Relaxed structures: P31c Ge3N4(10-10) on F-43m GaAs(110)

1 cell of Ge3N4(10-10) on 2 of GaAs(110), with [0001] along [001]; the film is strained by −2.6% and −4.8% in the plane and +2.7% along its normal. The learned potential PET-MAD placed the film on the substrate, for up to three pairs of terminations. DFT then relaxed up to 6 Å on each side of the interface, with the rest of the substrate held and the rest of the film rigid, and the same atoms of each slab alone.

The strained slab of P31c Ge3N4(10-10) alone (36 Ge and 48 N atoms), relaxed in r2SCAN+rVV10:
84
Lattice="0 5.6497 0 -7.9899 0 0 0 0 34.56" pbc="T T F"
Ge -6.083 3.326 6.863
N -5.804 1.553 6.965
N -2.763 1.283 7.306
Ge -4.349 0.664 7.542
N -4.995 4.531 7.513
N -7.742 3.09 7.55
N -0.38 0.182 7.884
Ge -7.219 1.435 8.205
Ge -2.028 0.604 8.809
Ge -0.166 4.313 8.817
Ge -5.093 4.379 9.416
N -4.237 0.316 9.531
N -1.772 4.54 9.575
N -6.752 1.522 9.999
N -6.783 4.33 10.032
N -4.221 3.029 10.128
N -1.629 1.742 10.215
Ge -5.053 1.514 10.638
Ge -2.503 3.293 10.627
Ge -0.136 1.466 11.193
Ge -7.04 4.296 11.822
N -0.038 0.063 12.33
N -7.98 2.873 12.319
N -2.706 3.612 12.427
N -4.966 1.616 12.474
N -5.536 4.466 12.804
Ge -4.325 3.182 13.138
Ge -1.323 3.186 13.533
Ge -5.319 0.361 13.73
Ge -0.331 0.357 14.122
N -1.543 1.64 14.456
N -6.702 0.788 14.835
N -0.967 4.44 14.789
N -3.985 0.048 14.943
N -4.031 2.89 14.93
Ge -3.037 1.473 15.47
Ge -4.11 4.282 16.065
Ge -6.503 0.409 16.616
Ge -1.06 4.29 16.606
N -5.66 4.488 16.959
N -0.178 0.079 17.246
N -2.748 1.473 17.284
N -0.18 2.904 17.316
N -2.749 4.297 17.276
N -5.658 1.663 17.604
Ge -6.503 3.233 17.945
Ge -1.06 1.464 17.956
Ge -4.108 1.457 18.496
Ge -3.036 4.297 19.091
N -4.033 0.063 19.629
N -3.985 2.873 19.618
N -6.701 3.612 19.726
N -0.971 1.616 19.773
N -1.541 4.466 20.103
Ge -0.33 3.182 20.437
Ge -5.317 3.186 20.832
Ge -1.324 0.361 21.028
Ge -4.326 0.357 21.421
N -5.538 1.64 21.755
N -2.707 0.788 22.134
N -4.962 4.44 22.088
N -7.98 0.048 22.242
N -0.036 2.89 22.229
Ge -7.043 1.473 22.745
Ge -0.128 4.292 23.372
Ge -2.505 0.452 23.938
Ge -5.049 4.321 23.933
N -1.661 4.527 24.29
N -4.221 0.192 24.421
N -6.782 1.524 24.523
N -6.751 4.374 24.563
N -1.756 1.691 24.979
N -4.224 3.11 25.011
Ge -5.098 1.53 25.158
Ge -2.054 3.409 25.718
Ge -0.146 1.514 25.765
Ge -7.216 4.322 26.376
N -0.391 3.063 26.625
N -7.748 0.306 27.04
N -5.057 1.694 27.028
Ge -4.382 3.449 27.038
N -2.792 4.079 27.223
N -5.808 4.38 27.602
Ge -6.117 0.528 27.905
